Relaxed structures from a DFT study of a Si vacancy near the interface of SiO2 on Si(001) (model 3)

They can include metastable forms and reference structures, such as a clean host or a free molecule. Learned potentials proposed many of the starting structures, and made any amorphous part.

A periodic cell (H6O69Si132), relaxed in r2SCAN:
207
Lattice="10.8886 0 0 0 10.8886 0 0.5359 0.1607 30.0152" pbc="T T T"
O 2.805 8.194 0.142
O 8.314 2.714 0.229
Si 4.411 4.11 0.63
Si 1.66 7.099 0.607
Si 3.923 9.313 0.621
Si 1.286 1.271 0.717
Si 7.25 1.57 0.767
Si 9.434 3.768 0.83
Si 7.441 7.386 0.776
Si 9.135 9.111 0.756
Si 2.838 5.41 1.849
Si 5.557 8.214 1.945
Si 2.831 0.031 1.978
Si 8.323 5.519 1.958
Si 0.092 8.209 1.965
Si 5.677 2.771 2.059
Si 8.296 10.866 2.104
Si 10.924 2.587 2.179
Si 4.228 1.386 3.335
Si 1.512 4.052 3.288
Si 4.219 6.765 3.29
Si 6.987 4.166 3.4
Si 9.714 6.789 3.362
Si 1.452 9.564 3.353
Si 6.807 9.598 3.384
Si 9.624 1.263 3.557
Si 8.249 8.198 4.626
Si 2.864 2.728 4.711
Si 0.19 5.401 4.672
Si 5.581 5.472 4.744
Si 2.829 8.151 4.662
Si 5.519 0.053 4.787
Si 8.29 2.761 4.786
Si 0.144 10.82 4.846
Si 1.5 1.364 6.111
Si 6.911 1.408 6.129
Si 4.219 4.102 6.091
Si 9.714 4.121 6.086
Si 1.464 6.781 6.059
Si 6.974 6.861 6.069
Si 4.16 9.517 6.08
Si 9.585 9.454 6.1
Si 2.845 5.465 7.447
Si 8.629 5.775 7.392
Si 10.675 7.813 7.404
Si 5.573 8.185 7.437
Si 0.135 2.734 7.466
Si 5.633 2.828 7.482
Si 2.764 10.811 7.469
Si 8.282 10.888 7.454
Si 4.2 1.377 8.759
Si 9.651 1.362 8.823
Si 1.432 4.157 8.814
Si 7.125 4.28 8.764
Si 4.219 6.822 8.816
Si 1.29 9.341 8.754
Si 6.981 9.477 8.821
Si 8.395 8.045 10.149
Si 2.852 2.749 10.167
Si 8.307 2.777 10.166
Si 5.637 5.476 10.151
Si 10.933 5.529 10.2
Si 2.797 8.167 10.151
Si 10.998 10.836 10.152
Si 5.559 10.919 10.152
Si 1.509 1.334 11.486
Si 6.882 1.422 11.514
Si 4.267 4.096 11.508
Si 1.493 6.769 11.537
Si 6.975 6.818 11.547
Si 9.621 9.485 11.505
Si 4.167 9.582 11.492
Si 9.678 4.102 11.56
Si 5.567 8.234 12.807
Si 8.204 10.861 12.797
Si 11.07 2.695 12.855
Si 2.928 5.441 12.89
Si 8.312 5.446 12.945
Si 10.968 8.099 12.852
Si 2.847 10.925 12.937
Si 5.566 2.78 12.978
Si 9.597 1.313 14.068
Si 1.439 9.441 14.141
Si 1.575 4.045 14.22
Si 4.287 6.891 14.208
Si 6.879 9.538 14.245
Si 9.664 6.795 14.337
Si 4.203 1.412 14.369
Si 6.964 4.154 14.361
Si 10.885 10.753 15.391
Si 8.384 2.676 15.54
Si 2.822 8.177 15.527
Si 11.112 5.388 15.583
Si 8.259 8.204 15.639
Si 5.767 5.764 15.663
Si 5.581 10.911 15.677
Si 3.054 2.973 15.762
O 1.064 0.894 16.093
Si 10.118 3.653 16.786
Si 7.268 1.154 16.932
Si 4.22 4.632 16.875
Si 1.794 6.562 16.893
Si 4.007 9.635 16.895
Si 9.402 9.761 16.912
Si 0.825 2.011 17.242
O 2.344 2.602 17.254
Si 6.916 7.139 17.26
O 3.012 5.607 17.436
O 8.344 10.908 17.447
H 3.094 10.566 17.616
O 6.748 1.997 18.232
O 5.01 4.009 18.156
H 9.718 4.04 18.152
O 1.07 7.209 18.201
O 9.986 8.994 18.242
Si 5.382 8.54 18.391
O 11.191 1.208 18.548
Si 6.309 3.407 18.893
O 7.554 4.457 18.908
O 9.559 6.433 18.953
Si 10.615 7.674 18.955
Si 7.982 6.023 19.132
O 5.996 9.818 19.249
O 4.772 7.516 19.534
Si 10.916 1.224 20.136
O 5.85 3.123 20.4
O 9.327 1.163 20.505
O 11.043 8.111 20.453
O 0.668 2.59 20.681
O 7.715 6.319 20.723
Si 5.656 10.396 20.731
O 0.7 10.76 20.742
O 4.671 0.785 20.762
O 3.259 2.95 21.016
Si 4.563 7.662 21.141
Si 4.722 2.334 21.239
O 1.593 4.953 21.398
Si 10.937 9.424 21.393
O 7.039 10.882 21.386
O 3.038 7.256 21.486
O 4.92 9.196 21.546
Si 8.6 0.238 21.633
Si 1.785 3.334 21.57
O 9.357 9.696 21.649
O 5.517 6.675 21.987
Si 7.013 6.102 22.174
Si 2.33 6.062 22.318
O 6.987 4.542 22.636
O 5.213 2.508 22.776
O 0.798 9.157 22.79
O 8.759 0.951 23.067
O 1.526 2.817 23.076
O 3.475 5.238 23.115
O 1.336 6.677 23.426
O 7.723 6.949 23.36
Si 6.209 3.488 23.603
H 1.98 3.228 23.819
Si 0.671 8.049 23.956
O 10.023 7.747 24.264
Si 8.095 1.195 24.511
O 7.215 2.553 24.452
O 5.343 4.353 24.666
Si 3.922 5.11 24.652
Si 8.588 7.207 24.703
O 7.186 10.79 24.923
O 2.751 4.194 25.312
O 4.044 6.563 25.334
O 1.378 8.591 25.285
O 9.318 1.418 25.544
O 8.741 5.803 25.515
O 7.949 8.347 25.672
O 5.434 8.82 25.727
Si 6.882 9.542 25.924
H 2.823 10.586 25.869
O 0.761 2.677 26.161
Si 4.541 7.651 26.429
Si 2.143 9.42 26.441
Si 2.04 3.554 26.615
Si 10.161 2.225 26.654
O 9.362 3.601 26.993
Si 8.978 5.181 26.992
O 3.248 8.389 27.07
O 3.124 2.604 27.34
O 5.296 4.143 27.418
O 6.931 10.167 27.427
O 5.401 6.824 27.537
O 1.073 9.934 27.545
O 1.637 4.772 27.588
O 5.384 1.437 27.736
O 10.189 6.017 27.703
O 7.609 5.36 27.823
O 10.362 1.188 27.891
Si 4.577 2.809 28.014
Si 6.027 5.436 28.098
Si 6.154 0.219 28.492
Si 0.585 5.513 28.562
Si 11.025 10.755 28.575
O 9.906 9.749 29.194
O 1.381 6.712 29.296
O 5.09 10.186 29.298
H 7.688 7.323 29.355
O 7.213 0.912 29.49
O 4.425 3.104 29.602
O 10.926 4.429 29.621
O 5.78 5.346 29.704
H 2.348 2.391 29.757
O 0.989 0.311 29.871

A periodic cell (H6O69Si132), relaxed in r2SCAN:
207
Lattice="10.8886 0 0 0 10.8886 0 0.5359 0.1607 30.0152" pbc="T T T"
O 2.827 8.177 0.181
O 8.351 2.689 0.291
Si 1.669 7.087 0.639
Si 4.405 4.099 0.655
Si 3.939 9.307 0.66
Si 1.291 1.315 0.796
Si 7.274 1.545 0.803
Si 7.489 7.362 0.803
Si 9.174 9.092 0.775
Si 9.467 3.739 0.91
Si 2.812 5.395 1.883
Si 2.82 0.018 2.017
Si 8.366 5.508 2.018
Si 0.113 8.198 2.012
Si 5.601 8.2 1.97
Si 5.69 2.761 2.066
Si 8.336 10.831 2.135
Si 0.049 2.589 2.329
Si 4.227 1.394 3.336
Si 4.225 6.746 3.269
Si 1.485 4.147 3.43
Si 7.01 4.137 3.41
Si 9.736 6.799 3.438
Si 1.454 9.551 3.416
Si 6.869 9.566 3.435
Si 9.651 1.158 3.653
Si 2.837 2.717 4.721
Si 5.543 5.432 4.702
Si 8.273 8.142 4.745
Si 2.899 8.168 4.67
Si 5.567 0.068 4.755
Si 8.332 2.733 4.79
Si 0.212 5.585 4.904
Si 0.112 10.648 5.022
Si 4.229 9.551 6.047
Si 1.49 1.329 6.109
Si 6.942 1.392 6.115
Si 4.206 4.082 6.068
Si 9.702 4.114 6.116
Si 6.88 6.788 6.058
Si 1.598 7.045 6.279
Si 9.602 9.184 6.413
Si 8.279 5.471 7.404
Si 5.567 8.19 7.429
Si 2.882 10.882 7.43
Si 0.147 2.72 7.454
Si 5.58 2.757 7.458
Si 2.899 5.488 7.465
Si 8.28 10.857 7.474
Si 9.607 7.104 8.44
Si 1.544 9.311 8.526
Si 9.676 1.329 8.797
Si 4.188 1.416 8.771
Si 1.485 4.136 8.77
Si 6.974 4.092 8.796
Si 4.278 6.804 8.837
Si 6.853 9.59 8.826
Si 10.986 5.641 9.925
Si 11.062 10.731 9.991
Si 2.841 2.764 10.136
Si 2.871 8.193 10.116
Si 8.26 8.179 10.054
Si 5.516 0.099 10.153
Si 8.326 2.731 10.156
Si 5.633 5.434 10.169
Si 1.504 1.296 11.395
Si 9.699 4.203 11.392
Si 1.489 6.806 11.43
Si 9.635 9.493 11.412
Si 6.893 1.425 11.52
Si 4.241 4.092 11.506
Si 6.977 6.822 11.496
Si 4.185 9.613 11.491
Si 11.061 2.742 12.702
Si 2.892 5.473 12.821
Si 10.96 8.104 12.774
Si 5.586 8.239 12.766
Si 8.241 10.855 12.752
Si 8.343 5.47 12.865
Si 2.835 10.941 12.899
Si 5.564 2.788 12.957
Si 9.609 1.371 13.98
Si 1.567 4.046 14.138
Si 4.269 6.913 14.149
Si 1.419 9.458 14.08
Si 6.905 9.536 14.207
Si 4.2 1.414 14.34
Si 6.977 4.184 14.293
Si 9.674 6.803 14.284
Si 10.873 10.794 15.319
Si 8.38 2.694 15.476
Si 11.114 5.382 15.517
Si 2.807 8.197 15.474
Si 5.761 5.779 15.599
Si 8.261 8.193 15.606
Si 5.587 10.908 15.631
Si 3.04 2.984 15.703
O 1.053 0.886 16.086
Si 10.107 3.664 16.732
Si 4.221 4.638 16.812
Si 1.792 6.565 16.83
Si 9.399 9.776 16.845
Si 7.268 1.169 16.878
Si 4.003 9.641 16.854
Si 0.814 2.027 17.212
O 2.327 2.633 17.198
Si 6.901 7.145 17.226
O 3.022 5.624 17.373
O 8.346 10.922 17.391
H 3.099 10.59 17.563
O 5.016 4.019 18.093
H 9.699 4.069 18.089
O 1.06 7.197 18.141
O 6.761 2.017 18.18
O 10.018 9.024 18.17
Si 5.369 8.548 18.364
O 11.197 1.259 18.543
Si 6.308 3.421 18.847
O 7.551 4.473 18.883
O 9.544 6.474 18.919
Si 10.62 7.698 18.899
Si 7.974 6.041 19.112
O 5.984 9.831 19.215
O 4.775 7.526 19.519
Si 10.916 1.254 20.131
O 5.835 3.136 20.35
O 11.062 8.141 20.392
O 9.326 1.188 20.499
O 4.662 0.801 20.728
O 0.661 2.615 20.697
O 7.724 6.322 20.711
Si 5.649 10.413 20.698
O 0.697 10.784 20.727
O 3.254 2.975 21.003
Si 4.573 7.675 21.128
Si 4.717 2.35 21.206
O 7.034 10.903 21.348
O 1.588 4.972 21.439
Si 10.935 9.435 21.355
O 3.054 7.257 21.488
O 4.92 9.214 21.521
Si 8.595 0.241 21.608
Si 1.786 3.351 21.582
O 9.348 9.695 21.591
O 5.537 6.703 21.981
Si 7.026 6.111 22.168
Si 2.346 6.08 22.343
O 6.981 4.55 22.623
O 5.22 2.515 22.74
O 0.774 9.162 22.763
O 8.759 0.912 23.062
O 1.547 2.812 23.084
O 3.485 5.243 23.134
O 7.747 6.935 23.368
O 1.379 6.722 23.461
Si 6.21 3.486 23.583
H 1.994 3.227 23.83
Si 0.676 8.088 23.962
O 10.037 7.747 24.279
O 7.223 2.546 24.419
Si 8.098 1.187 24.502
O 5.346 4.329 24.666
Si 3.933 5.1 24.671
Si 8.601 7.207 24.718
O 7.183 10.796 24.943
O 2.758 4.196 25.344
O 4.065 6.554 25.349
O 1.359 8.683 25.284
O 9.323 1.425 25.53
O 8.758 5.818 25.557
O 7.953 8.353 25.674
O 5.437 8.821 25.745
Si 6.884 9.545 25.941
H 2.872 10.611 25.901
O 0.761 2.676 26.173
Si 4.542 7.65 26.442
Si 2.16 9.457 26.458
Si 2.04 3.546 26.64
Si 10.157 2.221 26.654
O 9.353 3.592 27.004
Si 8.972 5.172 27.029
O 3.239 8.383 27.066
O 3.121 2.588 27.364
O 5.275 4.145 27.437
O 6.932 10.16 27.448
O 1.628 4.75 27.628
O 5.397 6.829 27.56
O 1.133 9.985 27.598
O 5.4 1.437 27.769
O 7.591 5.342 27.844
O 10.176 5.979 27.784
O 10.345 1.18 27.888
Si 4.575 2.801 28.036
Si 6.01 5.435 28.12
Si 6.168 0.214 28.522
Si 0.589 5.482 28.623
Si 11.045 10.787 28.609
O 9.958 9.742 29.219
O 1.383 6.7 29.331
O 5.101 10.191 29.339
H 7.74 7.263 29.389
O 7.243 0.895 29.516
O 4.428 3.092 29.624
O 10.971 4.397 29.706
O 5.75 5.351 29.727
O 0.954 0.411 29.916
H 2.354 2.464 29.867

A periodic cell (H6O69Si132), relaxed in r2SCAN:
207
Lattice="10.8886 0 0 0 10.8886 0 0.5359 0.1607 30.0152" pbc="T T T"
O 2.814 8.197 0.135
O 8.331 2.703 0.236
Si 4.394 4.111 0.616
Si 1.658 7.106 0.588
Si 3.929 9.319 0.618
Si 1.286 1.276 0.709
Si 9.134 9.106 0.738
Si 7.252 1.565 0.757
Si 9.443 3.772 0.828
Si 7.44 7.385 0.768
Si 2.818 5.415 1.837
Si 0.093 8.216 1.947
Si 2.827 0.031 1.978
Si 5.668 2.767 2.032
Si 8.321 5.519 1.954
Si 5.567 8.225 1.951
Si 8.299 10.854 2.096
Si 0.056 2.607 2.18
Si 4.229 1.39 3.327
Si 1.506 4.077 3.316
Si 4.202 6.776 3.26
Si 9.722 6.799 3.346
Si 1.448 9.565 3.349
Si 6.97 4.16 3.372
Si 6.828 9.592 3.407
Si 9.64 1.26 3.527
Si 2.879 2.749 4.717
Si 8.294 2.763 4.75
Si 0.158 5.432 4.712
Si 5.569 5.483 4.706
Si 2.828 8.149 4.66
Si 8.273 8.165 4.664
Si 5.537 0.068 4.791
Si 0.136 10.825 4.844
Si 7.019 6.746 6.035
Si 1.486 1.392 6.082
Si 6.931 1.437 6.131
Si 4.254 4.117 6.098
Si 9.606 4.181 6.06
Si 1.477 6.797 6.086
Si 4.186 9.508 6.056
Si 9.608 9.453 6.128
Si 5.619 8.119 7.419
Si 10.958 2.786 7.451
Si 5.743 2.928 7.504
Si 2.858 5.455 7.451
Si 10.826 7.951 7.477
Si 2.833 10.884 7.462
Si 8.281 10.896 7.453
Si 4.271 1.445 8.756
Si 9.644 1.372 8.824
Si 1.49 4.079 8.806
Si 9.313 6.419 8.801
Si 4.231 6.813 8.818
Si 1.39 9.441 8.767
Si 6.905 9.53 8.802
Si 7.268 4.407 8.866
Si 8.238 8.084 10.111
Si 5.539 10.935 10.136
Si 2.877 2.721 10.151
Si 8.317 2.761 10.212
Si 10.964 5.377 10.159
Si 5.631 5.483 10.189
Si 2.818 8.174 10.151
Si 11.006 10.855 10.152
Si 1.518 1.332 11.495
Si 6.872 1.404 11.523
Si 4.258 4.079 11.513
Si 1.466 6.759 11.484
Si 9.613 9.453 11.451
Si 4.169 9.588 11.499
Si 9.699 4.048 11.611
Si 6.927 6.835 11.595
Si 10.947 8.073 12.818
Si 5.541 8.242 12.839
Si 8.206 10.822 12.77
Si 11.081 2.665 12.89
Si 2.896 5.441 12.857
Si 8.315 5.443 12.936
Si 2.841 10.914 12.941
Si 5.559 2.766 12.978
Si 9.592 1.269 14.059
Si 1.42 9.418 14.118
Si 1.578 4.041 14.225
Si 4.251 6.88 14.201
Si 6.96 4.145 14.348
Si 9.659 6.784 14.334
Si 6.879 9.534 14.253
Si 4.198 1.402 14.373
Si 10.877 10.724 15.389
Si 8.374 2.65 15.517
Si 2.795 8.162 15.523
Si 11.104 5.377 15.583
Si 5.749 5.751 15.646
Si 8.256 8.194 15.638
Si 5.577 10.903 15.678
Si 3.054 2.965 15.762
O 1.06 0.871 16.079
Si 10.107 3.627 16.765
Si 7.262 1.142 16.93
Si 4.213 4.623 16.876
Si 1.781 6.55 16.898
Si 3.992 9.623 16.88
Si 9.397 9.747 16.917
Si 0.818 1.989 17.227
O 2.334 2.586 17.246
Si 6.902 7.128 17.246
O 3.005 5.598 17.435
O 8.341 10.899 17.446
H 3.083 10.557 17.605
H 9.693 4.008 18.127
O 6.748 1.992 18.226
O 5.009 4.007 18.156
O 1.063 7.197 18.209
O 9.977 8.984 18.25
Si 5.368 8.532 18.376
O 11.187 1.189 18.535
Si 6.307 3.399 18.89
O 7.552 4.448 18.907
O 9.55 6.423 18.949
Si 10.606 7.662 18.961
Si 7.972 6.016 19.125
O 5.979 9.812 19.232
O 4.759 7.508 19.52
Si 10.913 1.21 20.125
O 5.846 3.112 20.396
O 9.324 1.153 20.492
O 11.03 8.099 20.46
O 0.667 2.577 20.666
O 7.702 6.318 20.714
Si 5.647 10.387 20.717
O 0.695 10.748 20.736
O 4.663 0.778 20.756
O 3.255 2.947 21.011
Si 4.55 7.654 21.126
Si 4.716 2.326 21.235
O 1.58 4.945 21.392
Si 10.931 9.416 21.396
O 7.034 10.868 21.367
O 3.023 7.25 21.471
O 4.911 9.187 21.532
Si 8.592 0.234 21.623
Si 1.777 3.326 21.56
O 9.352 9.695 21.656
O 5.501 6.665 21.971
Si 6.998 6.098 22.165
Si 2.32 6.056 22.307
O 6.978 4.538 22.627
O 5.209 2.5 22.771
O 0.793 9.153 22.794
O 8.741 0.962 23.05
O 1.516 2.808 23.065
O 3.468 5.232 23.1
O 1.337 6.674 23.424
O 7.698 6.948 23.355
Si 6.2 3.486 23.597
H 1.966 3.224 23.808
Si 0.659 8.04 23.955
O 10.009 7.725 24.239
Si 8.088 1.199 24.501
O 7.207 2.557 24.452
Si 3.913 5.111 24.638
O 5.333 4.353 24.656
Si 8.573 7.201 24.692
O 7.183 10.791 24.912
O 2.739 4.202 25.3
O 4.037 6.568 25.313
O 1.34 8.577 25.3
O 9.316 1.419 25.529
O 8.72 5.799 25.509
O 7.948 8.349 25.66
O 5.431 8.821 25.71
H 2.805 10.574 25.832
Si 6.879 9.543 25.912
O 0.753 2.683 26.151
Si 4.537 7.652 26.411
Si 2.132 9.417 26.431
Si 10.154 2.226 26.643
Si 2.034 3.557 26.603
O 9.351 3.599 26.985
Si 8.968 5.179 26.985
O 3.246 8.391 27.054
O 3.123 2.602 27.316
O 5.296 4.143 27.405
O 6.925 10.166 27.415
O 5.397 6.824 27.517
O 1.637 4.77 27.585
O 1.091 9.95 27.554
O 5.383 1.44 27.729
O 10.187 6.015 27.685
O 7.604 5.361 27.826
O 10.358 1.189 27.879
Si 4.571 2.81 27.998
Si 6.02 5.438 28.087
Si 6.156 0.222 28.482
Si 0.583 5.519 28.549
Si 11.02 10.761 28.572
O 9.902 9.745 29.175
O 1.378 6.726 29.273
O 5.094 10.195 29.296
H 7.672 7.324 29.35
O 7.226 0.914 29.47
O 4.405 3.11 29.584
O 10.922 4.441 29.613
H 2.348 2.37 29.726
O 5.758 5.353 29.692
O 0.955 0.323 29.886

A periodic cell (H6O69Si132, charge +1, net moment 1 μB), relaxed in r2SCAN:
207
Lattice="10.8886 0 0 0 10.8886 0 0.5359 0.1607 30.0152" pbc="T T T"
O 2.813 8.19 0.167
O 8.321 2.703 0.258
Si 4.399 4.112 0.638
Si 1.657 7.099 0.612
Si 3.932 9.315 0.632
Si 1.281 1.289 0.73
Si 7.247 1.563 0.78
Si 9.438 3.769 0.841
Si 7.451 7.386 0.777
Si 9.14 9.112 0.759
Si 2.816 5.411 1.865
Si 2.828 0.035 1.978
Si 8.328 5.523 1.97
Si 0.089 8.21 1.974
Si 5.575 8.212 1.958
Si 5.678 2.777 2.063
Si 8.298 10.856 2.125
Si 10.926 2.608 2.206
Si 4.226 1.391 3.329
Si 1.479 4.091 3.338
Si 4.215 6.767 3.282
Si 6.988 4.173 3.403
Si 9.714 6.794 3.383
Si 1.448 9.568 3.354
Si 6.84 9.567 3.425
Si 9.621 1.275 3.569
Si 2.852 2.739 4.696
Si 5.568 5.47 4.733
Si 2.836 8.161 4.652
Si 8.281 8.162 4.707
Si 5.53 0.05 4.768
Si 8.289 2.78 4.803
Si 0.154 5.447 4.757
Si 0.142 10.822 4.849
Si 1.494 1.379 6.092
Si 6.912 1.402 6.112
Si 4.214 4.095 6.07
Si 1.495 6.819 6.103
Si 6.934 6.835 6.109
Si 4.16 9.531 6.057
Si 9.673 4.149 6.169
Si 9.621 9.456 6.16
Si 2.876 5.464 7.437
Si 5.536 8.193 7.424
Si 2.834 10.893 7.437
Si 8.285 10.906 7.447
Si 11.014 2.718 7.461
Si 5.561 2.754 7.451
Si 8.27 5.503 7.534
Si 0.136 8.135 7.525
Si 4.201 1.375 8.763
Si 9.648 1.361 8.829
Si 1.499 4.096 8.763
Si 6.931 4.096 8.822
Si 4.219 6.822 8.821
Si 1.482 9.534 8.81
Si 6.921 9.527 8.77
Si 8.314 8.071 10.017
Si 11.049 5.436 10.14
Si 2.866 2.728 10.175
Si 8.281 2.728 10.182
Si 5.577 5.445 10.173
Si 2.853 8.194 10.171
Si 5.551 10.927 10.155
Si 11.016 10.878 10.17
Si 9.634 9.434 11.419
Si 1.511 1.353 11.507
Si 6.88 1.391 11.537
Si 4.236 4.082 11.534
Si 9.655 4.121 11.501
Si 1.493 6.792 11.495
Si 6.987 6.789 11.486
Si 4.199 9.587 11.518
Si 11.068 2.731 12.833
Si 10.954 8.084 12.824
Si 5.606 8.223 12.788
Si 8.217 10.806 12.762
Si 2.901 5.443 12.881
Si 8.319 5.454 12.918
Si 2.852 10.926 12.942
Si 5.56 2.767 12.983
Si 9.599 1.306 14.015
Si 1.432 9.434 14.113
Si 1.558 4.062 14.224
Si 4.296 6.887 14.18
Si 6.903 9.516 14.243
Si 6.966 4.153 14.335
Si 9.662 6.789 14.328
Si 4.201 1.406 14.376
Si 10.885 10.758 15.363
Si 8.38 2.657 15.498
Si 2.823 8.17 15.498
Si 11.096 5.388 15.592
Si 5.768 5.758 15.645
Si 8.263 8.187 15.644
Si 5.585 10.895 15.662
Si 3.047 2.971 15.759
O 1.061 0.89 16.077
Si 10.103 3.633 16.767
Si 7.266 1.151 16.914
Si 4.221 4.629 16.868
Si 1.792 6.563 16.884
Si 4.002 9.626 16.876
Si 9.405 9.761 16.898
Si 0.817 1.999 17.237
O 2.332 2.604 17.241
Si 6.91 7.133 17.259
O 3.015 5.609 17.415
O 8.348 10.909 17.423
H 3.086 10.573 17.57
O 5.018 4.013 18.142
H 9.667 4.004 18.124
O 6.755 2.008 18.2
O 1.079 7.221 18.187
O 10.006 9.006 18.221
Si 5.371 8.541 18.388
O 11.187 1.197 18.538
Si 6.315 3.409 18.886
O 7.558 4.461 18.899
O 9.562 6.446 18.93
Si 10.623 7.684 18.949
Si 7.99 6.024 19.136
O 5.979 9.829 19.227
O 4.766 7.515 19.524
Si 10.923 1.226 20.136
O 5.857 3.115 20.386
O 11.047 8.12 20.443
O 9.335 1.172 20.503
O 0.684 2.597 20.655
O 7.729 6.319 20.723
Si 5.653 10.402 20.72
O 0.706 10.763 20.741
O 4.667 0.789 20.756
O 3.268 2.967 21.006
Si 4.563 7.661 21.137
Si 4.724 2.338 21.236
O 1.592 4.96 21.406
Si 10.94 9.428 21.395
O 7.044 10.885 21.357
O 3.04 7.255 21.484
O 4.925 9.196 21.531
Si 8.601 0.242 21.627
Si 1.79 3.34 21.562
O 9.358 9.7 21.638
O 5.525 6.675 21.97
Si 7.018 6.103 22.176
Si 2.334 6.066 22.326
O 6.988 4.544 22.632
O 5.218 2.513 22.769
O 0.792 9.156 22.793
O 8.75 0.948 23.063
O 1.528 2.806 23.06
O 3.479 5.24 23.12
O 1.351 6.689 23.44
O 7.722 6.951 23.364
Si 6.211 3.492 23.603
H 1.977 3.211 23.809
Si 0.67 8.054 23.967
O 10.024 7.734 24.27
Si 8.093 1.197 24.51
O 7.217 2.557 24.451
O 5.346 4.354 24.669
Si 3.925 5.11 24.658
Si 8.585 7.208 24.71
O 7.182 10.796 24.928
O 2.755 4.192 25.32
O 4.045 6.563 25.341
O 1.361 8.61 25.3
O 9.318 1.421 25.542
O 8.723 5.807 25.532
O 7.95 8.354 25.673
O 5.433 8.823 25.733
Si 6.881 9.546 25.926
H 2.825 10.595 25.879
O 0.757 2.683 26.164
Si 4.538 7.654 26.433
Si 2.143 9.43 26.451
Si 2.036 3.557 26.619
Si 10.156 2.229 26.653
O 9.356 3.602 27.003
Si 8.966 5.181 27.005
O 3.245 8.392 27.076
O 3.114 2.606 27.356
O 5.285 4.146 27.435
O 6.931 10.17 27.432
O 5.398 6.83 27.547
O 1.63 4.774 27.595
O 1.093 9.948 27.576
O 10.177 6.017 27.722
O 5.38 1.44 27.756
O 7.6 5.354 27.849
O 10.357 1.193 27.894
Si 4.568 2.809 28.025
Si 6.016 5.441 28.108
Si 6.156 0.219 28.497
Si 0.58 5.514 28.567
Si 11.025 10.769 28.585
O 9.911 9.754 29.204
O 1.376 6.714 29.306
O 5.099 10.182 29.312
H 7.697 7.31 29.36
O 7.215 0.906 29.505
O 4.418 3.1 29.618
O 10.929 4.432 29.638
O 5.755 5.359 29.719
H 2.34 2.412 29.772
O 0.959 0.34 29.9
